Relaxed crystal structures

KBa2IO6 (Fm-3m), relaxed in r2SCAN:
{"group": "Fm-3m", "cell": {"a": 8.635}, "sites": [["K", "4a", 0, 0, 0], ["Ba", "8c", 0.25, 0.25, 0.25], ["I", "4b", 0.5, 0.5, 0.5], ["O", "24e", 0.2825, 0, 0]]}

Ba2MgSeO6 (Fm-3m), relaxed in r2SCAN:
{"group": "Fm-3m", "cell": {"a": 7.967}, "sites": [["Ba", "8c", 0.25, 0.25, 0.25], ["Mg", "4a", 0, 0, 0], ["Se", "4b", 0.5, 0.5, 0.5], ["O", "24e", 0.2701, 0, 0]]}
